Relaxed structures: Fd-3m PrPt2(111) on P63/mmc InSe(0001)

4 cells of PrPt2(111) on 7 of InSe(0001), with [1-10] along [5-4-10]; the film is strained by −3.1% and −3.1% in the plane and +3.1% along its normal. The learned potential PET-MAD placed the film on the substrate, for up to three pairs of terminations. DFT then relaxed up to 6 Å on each side of the interface, with the rest of the substrate held and the rest of the film rigid, and the same atoms of each slab alone.

The interface (42 In, 24 Pr, 48 Pt and 42 Se atoms), relaxed in r2SCAN+rVV10:
156
Lattice="-2.0128 10.4589 0 -8.0513 -6.9726 0 0 0 51.2" pbc="T T F"
Se -8.045 -4.643 6.724
Se -6.032 -1.156 6.724
Se -2.006 -1.156 6.724
Se -8.045 2.33 6.724
Se -4.019 2.33 6.724
Se -6.032 5.816 6.724
Se -2.006 5.816 6.724
In -8.045 -2.317 7.994
In -4.02 -2.317 7.994
In -6.033 1.17 7.994
In -2.007 1.17 7.994
In -8.045 4.656 7.994
In -4.02 4.656 7.994
In -2.007 8.142 7.994
In -8.051 -2.324 10.792
In -4.026 -2.324 10.792
In -6.038 1.162 10.792
In -2.013 1.162 10.792
In -8.051 4.648 10.792
In -4.026 4.648 10.792
In -2.013 8.135 10.792
Se -8.051 -4.648 12.059
Se -6.038 -1.162 12.059
Se -2.013 -1.162 12.059
Se -8.051 2.324 12.059
Se -4.026 2.324 12.059
Se -6.038 5.811 12.059
Se -2.013 5.811 12.059
Se -8.051 -2.324 15.188
Se -4.026 -2.324 15.188
Se -6.038 1.162 15.188
Se -2.013 1.162 15.188
Se -8.051 4.648 15.188
Se -4.026 4.648 15.188
Se -2.013 8.135 15.188
In -8.051 -4.648 16.456
In -6.038 -1.162 16.456
In -2.013 -1.162 16.456
In -8.051 2.324 16.456
In -4.026 2.324 16.456
In -6.038 5.811 16.456
In -2.013 5.811 16.456
In -8.051 -4.648 19.247
In -6.038 -1.162 19.247
In -2.013 -1.162 19.247
In -8.051 2.324 19.247
In -4.026 2.324 19.247
In -6.038 5.811 19.247
In -2.013 5.811 19.247
Se -8.051 -2.324 20.515
Se -4.026 -2.324 20.515
Se -6.038 1.162 20.515
Se -2.013 1.162 20.515
Se -8.051 4.648 20.515
Se -4.026 4.648 20.515
Se -2.013 8.135 20.515
Se -8.051 -4.648 23.644
Se -6.038 -1.162 23.644
Se -2.013 -1.162 23.644
Se -8.051 2.324 23.644
Se -4.026 2.324 23.644
Se -6.038 5.811 23.644
Se -2.013 5.811 23.644
In -8.059 -2.338 24.846
In -3.996 -2.321 24.921
In -6.03 1.177 24.887
In -4.024 4.639 24.9
In -8.055 4.651 24.912
In -2.048 1.173 25
In -1.994 8.116 24.954
In -8.037 -2.277 27.617
In -5.838 1.104 27.72
In -3.969 4.339 27.709
In -2.305 8.555 27.717
In -3.768 -2.223 27.78
In -1.698 0.648 27.806
In -8.048 4.631 27.765
Se -2.058 5.941 28.689
Se -6.052 -1.231 29.002
Se -7.99 2.246 29.044
Se -5.91 5.711 29.021
Se -7.965 -4.49 29.153
Se -3.84 2.06 29.241
Se -2.508 -1.481 30.05
Pt -7.894 -3.354 31.315
Pt -8.905 1.986 31.297
Pt -5.051 5.414 31.298
Pt -3.84 0.2 31.354
Pr -4.931 -2.647 31.607
Pr -0.875 0.743 31.639
Pr -5.886 2.542 31.618
Pr -1.931 6.02 31.667
Pt -7.44 -1.821 33.474
Pt -5.444 -0.055 33.536
Pt -1.387 3.389 33.548
Pt -3.897 4.277 33.476
Pt -2.429 8.605 33.48
Pt -6.923 -4.428 33.644
Pt -2.936 -0.957 33.638
Pt -7.96 0.79 33.574
Pt -3.423 1.673 33.567
Pt -8.491 3.396 33.599
Pt -6.425 5.094 33.628
Pt -4.453 6.873 33.55
Pr -1.903 5.99 35.148
Pr -4.929 -2.706 35.163
Pr -0.913 0.76 35.177
Pr -5.92 2.499 35.173
Pt -6.924 -0.425 35.808
Pt -2.917 3.113 35.815
Pt -7.939 4.818 35.844
Pt -3.882 8.311 35.82
Pr -7.94 -3.301 36.428
Pr -3.905 0.187 36.442
Pr -8.944 1.919 36.423
Pr -4.92 5.427 36.423
Pt -7.434 -5.915 38.111
Pt -5.42 -4.172 38.111
Pt -3.409 -2.429 38.111
Pt -5.923 -1.556 38.109
Pt -8.441 -0.685 38.111
Pt -1.395 -0.685 38.111
Pt -6.427 1.058 38.111
Pt -1.897 1.93 38.109
Pt -4.415 2.801 38.111
Pt -6.929 3.674 38.109
Pt -2.401 4.544 38.111
Pt -2.904 7.16 38.109
Pr -7.938 -3.295 39.819
Pr -3.912 0.191 39.819
Pr -8.944 1.934 39.819
Pr -4.919 5.421 39.819
Pt -4.92 -2.716 40.419
Pt -0.895 0.771 40.419
Pt -5.927 2.514 40.419
Pt -1.901 6 40.419
Pr -6.931 -0.391 41.02
Pr -2.906 3.095 41.02
Pr -7.938 4.838 41.02
Pr -3.912 8.324 41.02
Pt -8.429 -4.744 42.784
Pt -6.424 -3.008 42.79
Pt -8.929 -2.14 42.775
Pt -4.403 -1.258 42.784
Pt -9.435 0.485 42.784
Pt -2.398 0.478 42.79
Pt -4.904 1.347 42.775
Pt -7.43 2.221 42.79
Pt -9.936 3.09 42.775
Pt -5.41 3.972 42.784
Pt -3.405 5.708 42.79
Pt -5.91 6.576 42.775
Pr -6.926 -0.381 44.352
Pr -2.9 3.105 44.352
Pr -7.932 4.848 44.352
Pr -3.906 8.334 44.352

The strained slab of Fd-3m PrPt2(111) alone (24 Pr and 48 Pt atoms), relaxed in r2SCAN+rVV10:
72
Lattice="-2.0128 10.4589 0 -8.0513 -6.9726 0 0 0 26.88" pbc="T T F"
Pt -7.907 -3.345 6.953
Pt -3.881 0.141 6.953
Pt -8.913 1.884 6.953
Pt -4.888 5.37 6.953
Pr -4.88 -2.739 7.298
Pr -0.854 0.748 7.298
Pr -5.886 2.491 7.298
Pr -1.86 5.977 7.298
Pt -6.903 -4.499 9.209
Pt -7.406 -1.893 9.205
Pt -2.877 -1.013 9.209
Pt -5.384 -0.147 9.208
Pt -7.909 0.73 9.209
Pt -3.38 1.593 9.205
Pt -8.412 3.336 9.205
Pt -1.359 3.339 9.208
Pt -3.884 4.216 9.209
Pt -6.391 5.083 9.208
Pt -4.386 6.822 9.205
Pt -2.365 8.569 9.208
Pr -4.889 -2.768 10.801
Pr -0.864 0.718 10.801
Pr -5.896 2.461 10.801
Pr -1.87 5.948 10.801
Pt -6.899 -0.435 11.464
Pt -2.874 3.051 11.464
Pt -7.906 4.795 11.464
Pt -3.88 8.281 11.464
Pr -7.904 -3.337 12.065
Pr -3.878 0.149 12.065
Pr -8.91 1.893 12.065
Pr -4.884 5.379 12.065
Pt -7.402 -5.955 13.75
Pt -5.388 -4.212 13.749
Pt -3.377 -2.468 13.75
Pt -5.891 -1.596 13.748
Pt -8.409 -0.725 13.75
Pt -1.363 -0.725 13.749
Pt -6.394 1.018 13.749
Pt -1.865 1.891 13.748
Pt -4.383 2.761 13.75
Pt -6.897 3.634 13.748
Pt -2.369 4.504 13.749
Pt -2.871 7.12 13.748
Pr -7.906 -3.335 15.457
Pr -3.88 0.151 15.457
Pr -8.912 1.894 15.457
Pr -4.886 5.381 15.457
Pt -4.888 -2.755 16.058
Pt -0.863 0.731 16.058
Pt -5.894 2.474 16.058
Pt -1.869 5.96 16.058
Pr -6.899 -0.431 16.659
Pr -2.874 3.055 16.659
Pr -7.906 4.798 16.659
Pr -3.88 8.284 16.659
Pt -8.396 -4.784 18.422
Pt -6.392 -3.048 18.429
Pt -8.897 -2.18 18.414
Pt -4.371 -1.298 18.422
Pt -9.403 0.445 18.422
Pt -2.366 0.438 18.429
Pt -4.872 1.307 18.414
Pt -7.398 2.181 18.429
Pt -9.903 3.05 18.414
Pt -5.377 3.932 18.422
Pt -3.372 5.668 18.429
Pt -5.878 6.536 18.414
Pr -6.893 -0.421 19.991
Pr -2.868 3.065 19.991
Pr -7.9 4.808 19.991
Pr -3.874 8.295 19.991

The interface (42 In, 24 Pr, 48 Pt and 42 Se atoms), relaxed in r2SCAN+rVV10:
156
Lattice="-2.0128 10.4589 0 -8.0513 -6.9726 0 0 0 51.2" pbc="T T F"
Se -8.045 -4.643 6.802
Se -6.032 -1.156 6.802
Se -2.006 -1.156 6.802
Se -8.045 2.33 6.802
Se -4.019 2.33 6.802
Se -6.032 5.816 6.802
Se -2.006 5.816 6.802
In -8.045 -2.317 8.072
In -4.02 -2.317 8.072
In -6.033 1.17 8.072
In -2.007 1.17 8.072
In -8.045 4.656 8.072
In -4.02 4.656 8.072
In -2.007 8.142 8.072
In -8.051 -2.324 10.87
In -4.026 -2.324 10.87
In -6.038 1.162 10.87
In -2.013 1.162 10.87
In -8.051 4.648 10.87
In -4.026 4.648 10.87
In -2.013 8.135 10.87
Se -8.051 -4.648 12.137
Se -6.038 -1.162 12.137
Se -2.013 -1.162 12.137
Se -8.051 2.324 12.137
Se -4.026 2.324 12.137
Se -6.038 5.811 12.137
Se -2.013 5.811 12.137
Se -8.051 -2.324 15.266
Se -4.026 -2.324 15.266
Se -6.038 1.162 15.266
Se -2.013 1.162 15.266
Se -8.051 4.648 15.266
Se -4.026 4.648 15.266
Se -2.013 8.135 15.266
In -8.051 -4.648 16.534
In -6.038 -1.162 16.534
In -2.013 -1.162 16.534
In -8.051 2.324 16.534
In -4.026 2.324 16.534
In -6.038 5.811 16.534
In -2.013 5.811 16.534
In -8.051 -4.648 19.325
In -6.038 -1.162 19.325
In -2.013 -1.162 19.325
In -8.051 2.324 19.325
In -4.026 2.324 19.325
In -6.038 5.811 19.325
In -2.013 5.811 19.325
Se -8.051 -2.324 20.593
Se -4.026 -2.324 20.593
Se -6.038 1.162 20.593
Se -2.013 1.162 20.593
Se -8.051 4.648 20.593
Se -4.026 4.648 20.593
Se -2.013 8.135 20.593
Se -8.051 -4.648 23.722
Se -6.038 -1.162 23.722
Se -2.013 -1.162 23.722
Se -8.051 2.324 23.722
Se -4.026 2.324 23.722
Se -6.038 5.811 23.722
Se -2.013 5.811 23.722
In -4.028 4.636 24.91
In -8.077 4.681 24.933
In -4.019 -2.325 25.022
In -6.013 1.154 25.044
In -2.013 1.173 25.049
In -1.996 8.156 24.982
In -8.024 -2.326 25.099
In -8.054 4.209 27.641
In -6.936 1.578 27.742
In -4.183 4.557 27.72
In -4.463 -1.877 27.755
In -7.35 -1.251 27.759
In -2.416 0.237 27.756
In -2.375 8.374 28.05
Se -6.254 5.937 28.665
Se -4.475 2.206 29.144
Se -8.155 -5.793 29.223
Se -2.326 5.854 29.194
Pr -1.907 3.176 30.212
Se -8.347 1.645 30.559
Se -7.185 -2.13 30.786
Se -2.196 -1.376 30.849
Pr -4.483 -3.199 31.212
Pr -5.966 2.243 32.059
Pr -9.841 3.538 32.124
Pr -9.227 -0.486 32.301
Pt -6.218 -0.774 32.821
Pt -2.348 2.915 32.919
Pt -7.242 4.841 32.882
Pt -3.611 7.952 32.949
Pr -3.328 0.002 33.282
Pr -7.414 -3.534 33.428
Pr -4.368 5.152 33.445
Pt -5.837 0.843 34.915
Pt -7.865 -0.939 35.113
Pt -1.364 1.681 35.145
Pt -6.352 3.485 35.1
Pt -8.914 4.347 35.052
Pt -2.4 6.895 35.12
Pt -2.899 9.556 35.057
Pt -3.873 2.598 35.179
Pt -1.83 4.308 35.208
Pt -5.363 -1.758 35.254
Pt -6.908 6.078 35.297
Pt -4.88 7.793 35.325
Pr -8.391 1.712 36.336
Pr -7.432 -3.55 36.835
Pr -3.372 -0.001 36.779
Pr -4.371 5.158 36.864
Pt -0.329 0.499 37.425
Pt -5.455 2.229 37.414
Pt -1.349 5.827 37.443
Pt -4.405 -2.929 37.509
Pr -6.397 -0.623 38.02
Pr -2.371 2.863 38.02
Pr -7.403 4.606 38.02
Pr -3.378 8.093 38.02
Pt -7.905 -4.981 39.717
Pt -5.893 -3.238 39.718
Pt -8.407 -2.365 39.716
Pt -3.879 -1.495 39.717
Pt -8.911 0.248 39.717
Pt -1.868 0.248 39.718
Pt -4.382 1.121 39.716
Pt -6.9 1.992 39.718
Pt -9.414 2.864 39.716
Pt -4.886 3.735 39.717
Pt -2.874 5.478 39.718
Pt -5.388 6.351 39.716
Pr -6.397 -0.62 41.463
Pr -2.371 2.866 41.463
Pr -7.403 4.609 41.463
Pr -3.378 8.095 41.463
Pt -7.404 -3.528 41.983
Pt -3.378 -0.041 41.983
Pt -8.41 1.702 41.983
Pt -4.385 5.188 41.983
Pr -4.386 -2.945 43.025
Pr -0.36 0.541 43.025
Pr -5.392 2.284 43.025
Pr -1.367 5.77 43.025
Pt -6.383 -4.701 44.263
Pt -6.892 -2.056 44.263
Pt -2.357 -1.214 44.263
Pt -4.9 -0.333 44.263
Pt -7.39 0.529 44.263
Pt -2.866 1.43 44.263
Pt -7.898 3.173 44.263
Pt -0.875 3.153 44.263
Pt -3.364 4.015 44.263
Pt -5.907 4.896 44.263
Pt -3.873 6.659 44.263
Pt -1.881 8.383 44.263

The strained slab of Fd-3m PrPt2(111) alone (24 Pr and 48 Pt atoms), relaxed in r2SCAN+rVV10:
72
Lattice="-2.0128 10.4589 0 -8.0513 -6.9726 0 0 0 28" pbc="T T F"
Pr -2.233 3.115 7.052
Pr -4.399 -2.941 8.928
Pr -9.153 -0.421 9.194
Pr -6.066 2.195 9.188
Pr -9.945 3.528 9.191
Pt -6.27 -0.699 9.598
Pt -2.405 2.834 9.625
Pt -7.352 4.777 9.611
Pt -3.549 8.114 9.594
Pr -7.541 -3.493 10.101
Pr -3.341 0.078 10.11
Pr -4.276 5.146 10.098
Pt -5.38 -1.764 11.941
Pt -7.886 -0.904 11.877
Pt -5.861 0.845 11.868
Pt -1.358 1.732 11.902
Pt -3.889 2.61 11.914
Pt -6.369 3.519 11.878
Pt -8.91 4.398 11.88
Pt -1.865 4.359 11.861
Pt -6.893 6.117 11.927
Pt -2.405 6.957 11.874
Pt -4.906 7.833 11.943
Pt -2.912 9.584 11.869
Pr -8.41 1.739 13.178
Pr -7.411 -3.499 13.547
Pr -4.386 5.215 13.548
Pr -3.378 0.002 13.555
Pt -4.389 -2.917 14.219
Pt -0.352 0.549 14.194
Pt -5.421 2.304 14.196
Pt -1.367 5.808 14.186
Pr -6.401 -0.589 14.77
Pr -2.375 2.897 14.77
Pr -7.407 4.64 14.77
Pr -3.382 8.127 14.77
Pt -7.909 -4.947 16.468
Pt -5.897 -3.204 16.468
Pt -8.412 -2.331 16.467
Pt -3.884 -1.46 16.468
Pt -8.916 0.283 16.468
Pt -1.872 0.283 16.468
Pt -4.386 1.155 16.467
Pt -6.904 2.026 16.468
Pt -9.418 2.898 16.467
Pt -4.89 3.769 16.468
Pt -2.878 5.512 16.468
Pt -5.392 6.385 16.467
Pr -6.401 -0.586 18.213
Pr -2.376 2.9 18.213
Pr -7.408 4.643 18.213
Pr -3.382 8.129 18.213
Pt -7.408 -3.494 18.733
Pt -3.382 -0.007 18.733
Pt -8.415 1.736 18.733
Pt -4.389 5.222 18.733
Pr -4.39 -2.911 19.776
Pr -0.364 0.575 19.776
Pr -5.397 2.318 19.776
Pr -1.371 5.804 19.776
Pt -6.387 -4.666 21.014
Pt -6.896 -2.022 21.014
Pt -2.362 -1.18 21.014
Pt -4.904 -0.299 21.014
Pt -7.394 0.563 21.014
Pt -2.871 1.464 21.014
Pt -7.903 3.207 21.014
Pt -0.879 3.187 21.014
Pt -3.368 4.049 21.014
Pt -5.911 4.93 21.014
Pt -3.877 6.694 21.014
Pt -1.885 8.417 21.014

The interface (42 In, 24 Pr, 48 Pt and 42 Se atoms), relaxed in r2SCAN+rVV10:
156
Lattice="-2.0128 10.4589 0 -8.0513 -6.9726 0 0 0 51.2" pbc="T T F"
Se -8.045 -4.643 6.572
Se -6.032 -1.156 6.572
Se -2.006 -1.156 6.572
Se -8.045 2.33 6.572
Se -4.019 2.33 6.572
Se -6.032 5.816 6.572
Se -2.006 5.816 6.572
In -8.045 -2.317 7.841
In -4.02 -2.317 7.841
In -6.033 1.17 7.841
In -2.007 1.17 7.841
In -8.045 4.656 7.841
In -4.02 4.656 7.841
In -2.007 8.142 7.841
In -8.051 -2.324 10.639
In -4.026 -2.324 10.639
In -6.038 1.162 10.639
In -2.013 1.162 10.639
In -8.051 4.648 10.639
In -4.026 4.648 10.639
In -2.013 8.135 10.639
Se -8.051 -4.648 11.907
Se -6.038 -1.162 11.907
Se -2.013 -1.162 11.907
Se -8.051 2.324 11.907
Se -4.026 2.324 11.907
Se -6.038 5.811 11.907
Se -2.013 5.811 11.907
Se -8.051 -2.324 15.036
Se -4.026 -2.324 15.036
Se -6.038 1.162 15.036
Se -2.013 1.162 15.036
Se -8.051 4.648 15.036
Se -4.026 4.648 15.036
Se -2.013 8.135 15.036
In -8.051 -4.648 16.304
In -6.038 -1.162 16.304
In -2.013 -1.162 16.304
In -8.051 2.324 16.304
In -4.026 2.324 16.304
In -6.038 5.811 16.304
In -2.013 5.811 16.304
In -8.051 -4.648 19.095
In -6.038 -1.162 19.095
In -2.013 -1.162 19.095
In -8.051 2.324 19.095
In -4.026 2.324 19.095
In -6.038 5.811 19.095
In -2.013 5.811 19.095
Se -8.051 -2.324 20.362
Se -4.026 -2.324 20.362
Se -6.038 1.162 20.362
Se -2.013 1.162 20.362
Se -8.051 4.648 20.362
Se -4.026 4.648 20.362
Se -2.013 8.135 20.362
Se -8.051 -4.648 23.491
Se -6.038 -1.162 23.491
Se -2.013 -1.162 23.491
Se -8.051 2.324 23.491
Se -4.026 2.324 23.491
Se -6.038 5.811 23.491
Se -2.013 5.811 23.491
In -4.034 -2.338 24.703
In -8.046 4.669 24.695
In -2.01 8.112 24.7
In -8.065 -2.306 24.761
In -1.997 1.165 24.751
In -6.008 1.145 24.851
In -4.05 4.617 24.892
In -3.926 -2.357 27.495
In -2.329 1.572 27.481
In -7.983 4.94 27.473
In -1.818 8.104 27.497
In -8.049 -2.116 27.64
In -5.378 1.393 27.675
In -3.587 4.272 27.756
Se -1.886 -0.983 28.515
Se -7.832 2.521 28.476
Se -8.046 -4.545 28.857
Se -5.854 -1.146 28.885
Se -5.965 5.895 28.977
Se -1.331 6.371 29.456
Se -4.565 2.106 30.387
Pr -3.508 4.879 31.02
Pr -6.127 -3.566 31.116
Pr -7.379 1.27 31.146
Pr -2.413 -0.04 31.27
Pt -8.764 -2.887 32.933
Pt -4.255 -1.911 32.914
Pt -0.35 1.488 32.935
Pt -9.755 2.367 32.934
Pt -7.844 4.259 32.92
Pt -5.783 5.915 32.903
Pt -1.303 6.708 32.941
Pt -3.749 7.687 32.948
Pt -6.777 -1.13 32.962
Pt -2.81 2.49 33.019
Pt -5.401 3.282 33.042
Pt -4.827 0.665 33.068
Pr -3.295 5.045 34.507
Pr -6.291 -3.71 34.574
Pr -2.257 -0.212 34.638
Pr -7.357 1.536 34.586
Pt -8.318 -1.369 35.226
Pt -9.318 3.868 35.22
Pt -5.303 7.358 35.222
Pt -4.289 2.137 35.283
Pr -5.296 -0.759 35.828
Pr -1.284 2.729 35.817
Pr -6.281 4.44 35.823
Pr -2.277 7.916 35.842
Pt -6.805 -5.133 37.519
Pt -4.793 -3.39 37.519
Pt -7.307 -2.518 37.518
Pt -2.779 -1.647 37.519
Pt -7.811 0.096 37.519
Pt -0.768 0.096 37.519
Pt -3.282 0.969 37.518
Pt -5.8 1.839 37.519
Pt -8.314 2.712 37.518
Pt -3.786 3.582 37.519
Pt -1.774 5.325 37.519
Pt -4.288 6.198 37.518
Pr -5.298 -0.772 39.221
Pr -1.272 2.714 39.221
Pr -6.304 4.457 39.221
Pr -2.279 7.944 39.221
Pt -6.304 -3.679 39.819
Pt -2.278 -0.193 39.819
Pt -7.31 1.55 39.819
Pt -3.284 5.036 39.819
Pr -8.318 -1.355 40.524
Pr -4.292 2.131 40.524
Pr -9.324 3.874 40.524
Pr -5.299 7.36 40.524
Pt -7.811 -3.979 42.111
Pt -5.81 -2.221 42.121
Pt -3.785 -0.493 42.111
Pt -6.296 0.397 42.116
Pt -8.818 1.25 42.111
Pt -1.785 1.265 42.121
Pt -6.817 3.009 42.121
Pt -2.27 3.883 42.116
Pt -4.792 4.737 42.111
Pt -7.302 5.626 42.116
Pt -2.791 6.495 42.121
Pt -3.276 9.113 42.116
Pr -8.315 -1.34 44.153
Pr -4.289 2.147 44.153
Pr -9.321 3.89 44.153
Pr -5.296 7.376 44.153
Pt -5.286 -0.756 44.378
Pt -1.26 2.731 44.378
Pt -6.292 4.474 44.378
Pt -2.267 7.96 44.378

The strained slab of Fd-3m PrPt2(111) alone (24 Pr and 48 Pt atoms), relaxed in r2SCAN+rVV10:
72
Lattice="-2.0128 10.4589 0 -8.0513 -6.9726 0 0 0 26.88" pbc="T T F"
Pr -6.08 -3.671 6.941
Pr -2.056 -0.187 6.941
Pr -7.081 1.551 6.94
Pr -3.062 5.038 6.939
Pt -7.976 -5.313 8.524
Pt -8.742 -2.767 8.527
Pt -3.951 -1.828 8.522
Pt -6.537 -1.215 8.529
Pt -8.983 -0.083 8.523
Pt -4.716 0.718 8.529
Pt -2.51 2.271 8.528
Pt -9.751 2.462 8.529
Pt -4.957 3.402 8.522
Pt -7.543 4.012 8.527
Pt -5.724 5.947 8.53
Pt -3.518 7.5 8.528
Pr -6.079 -3.679 10.254
Pr -2.053 -0.194 10.254
Pr -7.085 1.55 10.253
Pr -3.059 5.035 10.253
Pt -8.088 -1.351 10.833
Pt -4.062 2.135 10.833
Pt -9.092 3.878 10.833
Pt -5.067 7.364 10.833
Pr -5.065 -0.766 11.443
Pr -1.038 2.72 11.443
Pr -6.071 4.463 11.443
Pr -2.045 7.949 11.442
Pt -6.576 -5.131 13.137
Pt -4.565 -3.387 13.138
Pt -7.079 -2.515 13.136
Pt -2.551 -1.644 13.137
Pt -7.583 0.099 13.137
Pt -0.539 0.099 13.138
Pt -3.053 0.971 13.136
Pt -5.571 1.842 13.138
Pt -8.085 2.715 13.136
Pt -3.557 3.585 13.137
Pt -1.546 5.328 13.138
Pt -4.059 6.201 13.136
Pr -5.069 -0.769 14.84
Pr -1.044 2.717 14.84
Pr -6.076 4.46 14.84
Pr -2.05 7.946 14.84
Pt -6.075 -3.676 15.437
Pt -2.05 -0.19 15.437
Pt -7.082 1.553 15.437
Pt -3.056 5.039 15.437
Pr -8.089 -1.353 16.142
Pr -4.064 2.134 16.142
Pr -9.096 3.877 16.142
Pr -5.07 7.363 16.142
Pt -7.583 -3.977 17.73
Pt -5.582 -2.218 17.739
Pt -3.557 -0.49 17.73
Pt -6.067 0.399 17.735
Pt -8.589 1.253 17.73
Pt -1.556 1.268 17.739
Pt -6.589 3.011 17.739
Pt -2.041 3.886 17.735
Pt -4.563 4.739 17.73
Pt -7.073 5.629 17.735
Pt -2.563 6.498 17.739
Pt -3.048 9.115 17.735
Pr -8.086 -1.337 19.771
Pr -4.061 2.149 19.771
Pr -9.093 3.893 19.771
Pr -5.067 7.379 19.771
Pt -5.057 -0.753 19.997
Pt -1.032 2.733 19.997
Pt -6.064 4.476 19.997
Pt -2.038 7.963 19.997
